Relaxed point defects in LaVO4 (P21/c)

Each is one defect in a periodic cell, named by the atoms that it adds and removes. Nearby atoms may have rearranged, and its site needn't be the most stable one. Unless it was free, the lattice is the bulk crystal's, which may come from another functional.

One La vacancy (La15O64V16, net moment 1 μB), relaxed in r2SCAN:
95
Lattice="-4.9086 7.2896 6.8163 4.9086 7.2896 -6.8163 -8.539 -21.8689 -6.8235" pbc="T T T"
O -1.552 -6.529 -10.422
O -5.809 -17.012 -9.525
O 0.903 -2.51 -9.377
O -3.983 -12.63 -9.311
O -5.954 -9.735 -9.226
V -4.935 -8.405 -8.827
O -5.987 -14.535 -8.681
O -1.72 -3.656 -8.525
La -6.252 -12.105 -8.443
V -2.907 -4.854 -8.185
O 0.816 -0.099 -8.144
O -2.015 -6.189 -7.591
O -3.916 -8.747 -7.521
O -4.213 -11.484 -6.996
O -4.022 -4.364 -7.004
O 2.739 2.812 -6.904
O -7.531 -8.763 -6.414
O -8.108 -15.528 -6.085
O -6.485 -12.777 -6.017
O -6.44 -5.534 -6.021
O -1.655 -1.21 -6.01
O 0.252 1.649 -6.021
V -7.318 -16.916 -5.462
La -4.061 -2.474 -5.367
V -0.663 -2.503 -5.425
La 2.484 4.733 -5.369
O -7.216 -6.324 -5.306
O -4.278 0.014 -5.271
La -3.969 -9.817 -5.211
O -8.518 -18.008 -5.051
O -1.824 -3.713 -5.076
La -8.694 -13.408 -4.954
O -8.607 -10.773 -4.994
O -4.252 -7.31 -4.997
O 2.36 7.113 -5.041
V -7.695 -9.352 -4.872
La -1.895 -6.173 -4.889
La -1.979 1.098 -4.87
V -5.388 -13.33 -4.819
V 1.352 1.163 -4.819
V -5.373 -6.148 -4.537
O -4.461 -4.764 -4.255
O -6.162 -9.539 -4.193
O -6.183 -2.008 -4.21
O 0.347 5.127 -4.193
O -8.579 -8.271 -3.708
O 0.256 0.657 -3.644
O 0.233 8.024 -3.555
O -8.754 -15.394 -3.284
O -2.073 -0.833 -3.302
O -2.001 6.547 -3.168
O -5.939 -6.483 -2.98
O -8.866 -12.509 -2.659
O -2.233 -5.239 -2.608
O -4.015 -2.594 -2.61
O -2.138 2.045 -2.574
V -9.734 -8.405 -2.325
V -3.111 -1.269 -2.041
La -6.535 -1.17 -1.928
V -2.999 6.019 -1.91
La 0.276 6.155 -1.877
O -10.95 -14.423 -1.734
La -11.157 -11.986 -1.65
La -6.285 -8.492 -1.673
O -6.722 -3.627 -1.704
O -4.292 -0.056 -1.707
O 0.091 3.681 -1.704
O 0.037 10.938 -1.707
La -4.499 -4.848 -1.529
La -4.352 2.442 -1.483
V -1.12 9.72 -1.366
V -7.919 -4.816 -1.265
V -1.053 2.434 -1.306
O -8.73 -8.789 -1.039
O -0.047 1.138 -0.952
O -1.99 -1.605 -0.785
O -0.144 8.423 -0.832
O -1.865 5.536 -0.74
O -7.026 -6.111 -0.558
O -2.204 2.801 -0.092
O -11.167 -10.17 0.12
O -4.536 -2.859 0.091
O -4.539 4.412 0.106
O -4.639 1.542 0.798
O -6.6 -1.191 0.863
V -5.619 -2.499 1.349
La -2.208 4.651 1.573
O -2.385 7.257 1.619
O -6.765 -3.724 1.705
V -3.53 1.16 2.062
O -9.271 -4.829 2.649
O -4.475 5.172 2.62
O -2.646 9.77 2.65
O -2.744 2.546 2.726
La -4.678 6.155 4.901

F in place of one O atom (FLa12O47V12, charge -1, atomic moments summing to 1.9 μB), loosely relaxed in r2SCAN:
72
Lattice="-6.7238 7.2896 -0.0036 -1.8152 -7.2896 -6.8199 -4.9086 -7.2896 6.8163" pbc="T T T"
O -8.388 -1.14 -6.051
V -7.45 -2.451 -5.467
O -4.228 -7.312 -5.164
La -1.986 -6.11 -4.924
V -5.421 -6.125 -4.775
O -4.496 -4.802 -4.196
O -6.37 -2.025 -4.216
O -6.507 -6.542 -3.534
O -6.519 0.796 -3.519
O -8.779 -0.791 -3.309
O -4.199 -2.536 -2.69
O -8.99 -5.242 -2.61
O -2.241 -5.245 -2.618
O -4.134 -9.771 -2.495
V -3.099 -1.237 -2.203
V -9.854 -1.159 -2.041
La -6.483 -1.133 -1.894
O -6.726 -10.933 -1.792
La -6.482 -8.427 -1.847
O -6.739 -3.588 -1.764
O -4.323 0.015 -1.831
O -6.669 3.612 -1.755
O -4.286 -7.202 -1.714
La -11.214 -4.77 -1.471
La -4.474 -4.724 -1.538
La -4.439 2.422 -1.535
V -7.898 -4.802 -1.367
V -7.861 2.428 -1.368
O -1.958 -1.528 -0.911
O -6.931 -6.093 -0.789
O -8.794 -1.546 -0.761
O -6.941 1.109 -0.763
O -8.707 -8.87 -0.736
O -8.976 -11.744 -0.18
O -8.997 -4.357 -0.139
O -2.221 -4.383 -0.139
O -4.51 -2.837 0.095
O -4.547 4.383 0.123
F -11.286 -2.954 0.282
O -6.255 -8.232 0.626
O -11.371 -5.721 0.8
O -4.661 -5.616 0.79
O -6.53 -1.122 0.801
O -4.701 1.568 0.793
La -2.276 -2.462 1.412
V -5.584 -2.442 1.367
La -9.083 -9.866 1.541
La -9.035 -2.489 1.556
O -6.863 -10.967 1.698
O -9.139 -7.348 1.715
O -6.735 -3.678 1.738
O -9.123 0.049 1.689
O -6.806 3.62 1.73
V -5.839 -9.513 1.764
La -6.881 -6.198 1.84
La -6.926 1.127 1.911
V -10.298 -6.115 2.075
V -3.596 -6.042 2.062
O -9.339 -4.804 2.627
O -4.46 -2.028 2.59
O -11.006 -2.027 2.699
O -9.419 2.575 2.662
O -6.852 -8.539 3.172
O -4.71 -6.534 3.261
O -6.911 -0.784 3.555
O -7.105 -5.436 4.201
O -8.863 -2.585 4.258
V -7.977 -1.223 4.806
La -11.365 -1.192 4.888
O -9.168 -0.004 5.133
V -6.036 -4.895 5.431
O -5.016 -6.127 6.052

F in place of one O atom (FLa12O47V12, atomic moments summing to 0.9 μB), loosely relaxed in r2SCAN:
72
Lattice="-6.7238 7.2896 -0.0036 -1.8152 -7.2896 -6.8199 -4.9086 -7.2896 6.8163" pbc="T T T"
O -8.403 -1.146 -6.04
V -7.446 -2.444 -5.449
O -4.221 -7.323 -5.149
La -2.01 -6.1 -4.911
V -5.409 -6.12 -4.783
O -4.481 -4.792 -4.212
O -6.329 -2.032 -4.215
O -6.495 -6.534 -3.54
O -6.504 0.793 -3.513
O -8.766 -0.793 -3.299
O -2.246 -5.258 -2.599
O -8.975 -5.245 -2.615
O -4.09 -2.572 -2.612
O -4.118 -9.785 -2.517
V -3.077 -1.27 -2.224
V -9.851 -1.173 -2.041
La -6.519 -1.125 -1.896
O -4.211 -0.005 -1.914
O -6.712 -10.946 -1.78
La -6.504 -8.434 -1.832
O -6.717 -3.581 -1.768
O -6.693 3.647 -1.763
O -4.288 -7.233 -1.687
La -11.205 -4.769 -1.469
La -4.482 -4.796 -1.496
La -4.441 2.469 -1.549
V -7.886 -4.794 -1.378
V -7.859 2.438 -1.362
O -2.058 -1.563 -0.901
O -8.744 -8.877 -0.783
O -6.907 -6.081 -0.801
O -8.779 -1.562 -0.771
O -6.905 1.125 -0.783
O -8.99 -11.727 -0.209
O -8.988 -4.357 -0.147
O -2.203 -4.391 -0.114
O -4.494 -2.876 0.12
O -4.569 4.404 0.109
F -11.285 -2.915 0.3
O -6.432 -8.298 0.649
O -11.403 -5.693 0.808
O -4.658 -5.655 0.805
O -6.52 -1.13 0.772
O -4.677 1.561 0.765
La -9.077 -9.843 1.446
V -5.581 -2.446 1.365
La -8.985 -2.493 1.537
La -2.288 -2.498 1.503
O -6.903 -10.913 1.717
O -9.158 -7.335 1.696
O -6.744 -3.673 1.727
O -9.115 0.027 1.693
V -5.785 -9.54 1.786
La -6.893 -6.194 1.806
O -6.784 3.622 1.759
La -6.901 1.126 1.893
V -10.308 -6.098 2.064
V -3.587 -6.068 2.079
O -9.356 -4.783 2.623
O -4.473 -2.037 2.605
O -11.032 -1.991 2.686
O -9.408 2.553 2.675
O -6.839 -8.443 3.245
O -4.696 -6.551 3.283
O -6.93 -0.78 3.522
O -7.109 -5.404 4.173
O -8.913 -2.552 4.231
V -8.004 -1.2 4.767
La -11.351 -1.162 4.95
O -9.188 0.017 5.131
V -6.041 -4.898 5.414
O -5.055 -6.152 6.055

F in place of one O atom (FLa24O95V24, charge +1), loosely relaxed in r2SCAN:
144
Lattice="-8.539 7.2896 -6.8235 -8.539 -7.2896 -6.8235 -3.0934 0 13.6363" pbc="T T T"
O -14.836 -2.03 -11.038
O -15.019 0.789 -10.38
O -12.624 -2.515 -9.45
V -11.678 -1.205 -8.869
La -15.075 -1.143 -8.728
O -12.844 0.014 -8.496
La -12.996 2.507 -8.335
O -10.568 -1.605 -7.623
O -15.438 1.138 -7.611
O -10.571 5.682 -7.623
O -10.743 -4.416 -6.905
O -10.759 2.874 -6.934
O -13.038 -2.867 -6.695
O -15.088 -1.131 -6.051
O -8.303 -1.135 -6.017
O -13.22 1.611 -6.022
O -8.34 6.169 -6.049
V -14.14 -2.437 -5.465
V -7.398 4.855 -5.462
V -7.443 -2.441 -5.411
La -10.883 -2.497 -5.298
La -10.809 4.785 -5.306
O -17.681 -0.012 -5.16
O -10.951 -0.013 -5.144
O -8.571 3.641 -5.079
O -8.584 -3.617 -5.007
La -8.73 -6.18 -4.917
La -15.444 1.147 -4.938
La -8.733 1.18 -4.899
V -12.124 1.204 -4.77
O -11.185 -4.773 -4.179
O -6.316 -2.064 -4.23
O -13.046 -2.026 -4.21
O -11.17 2.513 -4.188
O -13.211 0.775 -3.53
O -6.484 0.758 -3.513
O -15.498 -0.774 -3.302
O -8.757 -0.783 -3.309
O -8.763 6.517 -3.299
O -8.952 -5.257 -2.616
O -10.809 -2.509 -2.645
O -4.085 -2.499 -2.639
O -15.676 2.03 -2.613
O -8.951 2.036 -2.602
O -10.804 4.774 -2.64
V -16.576 -1.217 -2.06
V -9.855 -1.2 -2.069
V -9.858 6.085 -2.059
V -3.132 -1.195 -2.044
La -13.262 -1.132 -1.895
La -6.539 -1.125 -1.851
O -13.417 -3.63 -1.734
O -6.692 -3.619 -1.743
O -17.753 -0.001 -1.677
O -11.021 0.021 -1.696
O -4.294 0.026 -1.66
O -13.419 3.673 -1.726
O -6.685 3.659 -1.725
La -11.181 -4.786 -1.523
La -11.176 2.508 -1.523
La -4.453 2.512 -1.506
V -7.856 -4.843 -1.366
V -14.596 2.462 -1.352
V -7.855 2.443 -1.348
O -15.478 -1.618 -0.81
O -8.766 -1.602 -0.806
O -13.654 1.15 -0.763
O -6.907 1.132 -0.762
O -8.757 5.682 -0.811
O -8.944 -4.413 -0.126
O -15.696 2.923 -0.131
O -8.941 2.876 -0.111
O -11.228 -2.873 0.104
O -4.506 -2.865 0.114
O -11.197 4.426 0.111
O -11.417 -5.682 0.798
O -13.258 -1.128 0.765
O -6.543 -1.13 0.775
O -11.406 1.613 0.783
O -4.684 1.614 0.807
V -12.313 -2.443 1.343
V -5.589 -2.439 1.359
V -12.274 4.849 1.354
La -15.716 -2.498 1.506
La -8.987 -2.503 1.502
La -8.968 4.79 1.507
O -15.892 0.021 1.624
O -13.482 -3.658 1.723
O -6.756 -3.659 1.732
O -9.145 -0.015 1.676
O -2.42 -0.016 1.684
O -13.435 3.62 1.745
O -6.757 3.628 1.737
La -13.631 1.132 1.891
La -6.908 1.14 1.908
V -10.31 -6.086 2.04
V -10.311 1.211 2.038
V -17.037 1.255 2.016
V -3.59 1.204 2.058
O -9.357 -4.775 2.623
O -11.211 -2.044 2.598
O -4.492 -2.036 2.61
O -16.064 2.539 2.62
O -9.363 2.515 2.629
O -11.189 5.268 2.605
O -11.38 -6.509 3.299
O -11.411 0.781 3.273
O -4.679 0.771 3.298
O -13.693 -0.776 3.513
O -6.957 -0.782 3.531
O -13.838 -5.217 4.22
O -8.992 -2.533 4.216
O -13.867 2.029 4.212
O -7.145 2.026 4.223
O -8.979 4.761 4.183
V -8.052 -1.205 4.77
La -11.478 -1.121 4.852
La -4.727 -1.13 4.923
La -11.443 6.144 4.925
O -9.237 0.002 5.138
O -2.488 0.012 5.143
O -11.598 3.654 5.085
La -9.369 -4.858 5.223
O -11.557 -3.61 5.171
La -9.365 2.498 5.313
V -12.752 -4.833 5.487
V -12.767 2.433 5.463
V -6.044 2.439 5.47
O -11.821 -6.164 6.045
O -6.978 -1.596 6.045
O -11.826 1.117 6.049
O -5.098 1.128 6.057
O -7.13 2.874 6.711
F -9.378 -2.867 6.889
O -9.408 4.416 6.935
O -9.614 -5.567 7.613
O -4.726 -1.153 7.609
O -9.598 1.609 7.636
La -7.012 -2.476 8.381
O -7.328 -0.026 8.507
La -5.097 1.154 8.726
V -8.495 1.197 8.882
O -7.543 2.507 9.462
O -5.145 -0.772 10.341

F in place of one O atom (FLa12O47V12, charge +1), loosely relaxed in HSE06:
72
Lattice="-6.7238 7.2896 -0.0036 -1.8152 -7.2896 -6.8199 -4.9086 -7.2896 6.8163" pbc="T T T"
O -8.37 -1.158 -6.044
V -7.428 -2.463 -5.468
O -4.228 -7.31 -5.131
La -1.988 -6.196 -4.9
V -5.394 -6.099 -4.779
O -4.477 -4.788 -4.189
O -6.35 -2.056 -4.218
O -6.5 -6.537 -3.57
O -6.475 0.761 -3.582
O -8.78 -0.766 -3.275
O -4.066 -9.818 -2.605
O -8.927 -5.269 -2.609
O -2.211 -5.253 -2.613
O -4.085 -2.498 -2.648
V -9.877 -1.199 -2.055
V -3.151 -1.193 -2.071
La -6.583 -8.399 -1.972
La -6.57 -1.125 -1.918
O -4.34 -7.296 -1.694
O -6.683 -3.636 -1.716
O -4.31 0.021 -1.716
O -6.685 3.661 -1.732
O -6.64 -10.901 -1.646
La -11.156 -4.855 -1.6
La -4.433 -4.789 -1.514
La -4.439 2.507 -1.513
V -7.858 -4.835 -1.352
V -7.848 2.445 -1.37
O -8.774 -8.896 -0.821
O -6.95 -6.154 -0.757
O -8.814 -1.587 -0.789
O -2.071 -1.589 -0.817
O -6.916 1.135 -0.791
O -8.961 -4.352 -0.159
O -8.918 -11.685 -0.105
O -2.207 -4.405 -0.145
F -11.21 -2.897 0.084
O -4.482 -2.897 0.121
O -4.516 4.404 0.134
O -6.489 -8.445 0.811
O -4.673 -5.711 0.806
O -11.403 -5.604 0.794
O -6.533 -1.177 0.771
O -4.657 1.591 0.788
V -5.558 -2.461 1.339
V -5.647 -9.75 1.406
La -9.088 -9.797 1.507
La -8.837 -2.491 1.537
La -2.265 -2.52 1.491
O -9.154 -7.284 1.641
O -6.722 -3.669 1.727
O -9.138 -0.039 1.671
O -6.766 3.614 1.715
O -6.783 -10.914 1.798
La -6.897 -6.132 1.93
La -6.894 1.131 1.883
V -10.303 -6.062 2.019
V -3.578 -6.118 2.04
O -9.338 -4.782 2.613
O -11.262 -2.089 2.582
O -4.486 -2.049 2.588
O -9.365 2.481 2.615
O -4.642 -6.556 3.28
O -6.961 -8.048 3.527
O -6.99 -0.786 3.514
O -7.088 -5.199 4.226
O -8.984 -2.517 4.175
V -8.055 -1.212 4.761
La -11.481 -1.126 4.946
O -9.221 -0.008 5.142
V -6.017 -4.817 5.492
O -5.102 -6.149 6.045

F in place of one O atom (FLa12O47V12, atomic moments summing to 0.9 μB), loosely relaxed in HSE06:
72
Lattice="-6.7238 7.2896 -0.0036 -1.8152 -7.2896 -6.8199 -4.9086 -7.2896 6.8163" pbc="T T T"
O -8.394 -1.155 -6.044
V -7.456 -2.454 -5.46
O -4.216 -7.322 -5.135
La -1.998 -6.109 -4.902
V -5.401 -6.128 -4.78
O -4.488 -4.804 -4.218
O -6.356 -2.05 -4.226
O -6.487 -6.553 -3.558
O -6.505 0.771 -3.534
O -8.787 -0.775 -3.273
O -8.952 -5.228 -2.608
O -2.22 -5.245 -2.593
O -4.081 -2.566 -2.608
O -4.113 -9.779 -2.509
V -3.089 -1.264 -2.22
V -9.869 -1.166 -2.033
La -6.555 -1.115 -1.91
O -4.218 -0.008 -1.912
O -6.694 -10.94 -1.756
La -6.52 -8.418 -1.828
O -6.679 3.643 -1.76
O -4.302 -7.234 -1.687
O -6.714 -3.577 -1.749
La -11.187 -4.775 -1.472
La -4.462 -4.786 -1.491
La -4.416 2.48 -1.546
V -7.878 -4.78 -1.374
V -7.843 2.448 -1.362
O -2.072 -1.551 -0.909
O -8.768 -8.859 -0.785
O -6.921 -6.067 -0.794
O -8.806 -1.543 -0.767
O -6.912 1.135 -0.782
O -8.982 -11.699 -0.231
O -8.985 -4.333 -0.166
O -2.19 -4.376 -0.136
O -4.495 -2.904 0.147
O -4.571 4.386 0.124
F -11.287 -2.932 0.315
O -6.439 -8.308 0.655
O -11.389 -5.703 0.809
O -4.636 -5.682 0.808
O -6.506 -1.146 0.772
O -4.652 1.546 0.768
La -9.091 -9.847 1.442
V -5.585 -2.462 1.363
La -8.989 -2.503 1.538
La -2.305 -2.509 1.493
O -6.902 -10.896 1.735
O -9.162 -7.33 1.699
O -6.753 -3.669 1.717
O -9.101 0.024 1.701
O -6.791 3.623 1.738
V -5.783 -9.547 1.763
La -6.873 -6.218 1.811
La -6.876 1.117 1.9
V -10.31 -6.108 2.063
V -3.575 -6.087 2.073
O -9.377 -4.796 2.624
O -4.494 -2.06 2.602
O -11.05 -2.002 2.672
O -9.42 2.532 2.671
O -6.847 -8.417 3.265
O -4.678 -6.564 3.264
O -6.94 -0.766 3.542
O -7.074 -5.368 4.171
O -8.905 -2.539 4.229
V -8.014 -1.193 4.768
La -11.37 -1.156 4.928
O -9.198 0.01 5.12
V -6.028 -4.874 5.418
O -5.067 -6.137 6.049

F in place of one O atom (FLa12O47V12, charge -1, atomic moments summing to 1.9 μB), loosely relaxed in HSE06:
72
Lattice="-6.7238 7.2896 -0.0036 -1.8152 -7.2896 -6.8199 -4.9086 -7.2896 6.8163" pbc="T T T"
O -8.383 -1.155 -6.042
V -7.474 -2.477 -5.475
O -4.22 -7.317 -5.154
La -1.973 -6.163 -4.917
V -5.409 -6.137 -4.769
O -4.501 -4.813 -4.197
O -6.415 -2.072 -4.214
O -6.53 0.755 -3.551
O -6.489 -6.564 -3.546
O -8.799 -0.784 -3.288
O -4.179 -2.514 -2.724
O -8.969 -5.217 -2.606
O -2.199 -5.232 -2.642
O -4.146 -9.754 -2.456
V -3.107 -1.209 -2.2
V -9.873 -1.146 -2.028
La -6.494 -1.131 -1.905
O -6.719 -10.937 -1.763
La -6.502 -8.423 -1.807
O -4.337 0.018 -1.814
O -6.649 3.609 -1.766
O -4.29 -7.19 -1.717
O -6.727 -3.596 -1.728
La -4.433 -4.696 -1.552
La -11.206 -4.768 -1.471
La -4.412 2.434 -1.531
V -7.899 -4.792 -1.355
V -7.843 2.441 -1.386
O -1.957 -1.514 -0.931
O -6.98 -6.1 -0.777
O -8.821 -1.523 -0.755
O -6.96 1.12 -0.769
O -8.759 -8.862 -0.73
O -8.967 -11.729 -0.193
O -9.008 -4.331 -0.159
O -2.226 -4.346 -0.202
O -4.498 -2.837 0.093
O -4.549 4.359 0.148
F -11.298 -2.973 0.325
O -6.314 -8.278 0.622
O -11.369 -5.72 0.808
O -4.618 -5.642 0.778
O -6.523 -1.138 0.813
O -4.673 1.552 0.802
V -5.583 -2.459 1.356
La -2.293 -2.465 1.378
La -9.129 -9.857 1.538
La -9.011 -2.495 1.546
O -6.868 -10.919 1.738
O -9.162 -7.35 1.727
O -6.727 -3.68 1.714
O -9.092 0.051 1.694
O -6.827 3.606 1.691
V -5.819 -9.558 1.791
La -6.834 -6.272 1.825
La -6.895 1.106 1.926
V -3.564 -6.046 2.047
V -10.304 -6.118 2.074
O -9.378 -4.808 2.642
O -4.479 -2.06 2.579
O -9.402 2.571 2.636
O -11.006 -2.011 2.673
O -6.808 -8.454 3.191
O -4.661 -6.528 3.248
O -6.919 -0.757 3.593
O -7.082 -5.421 4.205
O -8.858 -2.569 4.253
V -8 -1.207 4.81
La -11.4 -1.173 4.864
O -9.192 -0.003 5.131
V -6.032 -4.886 5.437
O -5.03 -6.115 6.062
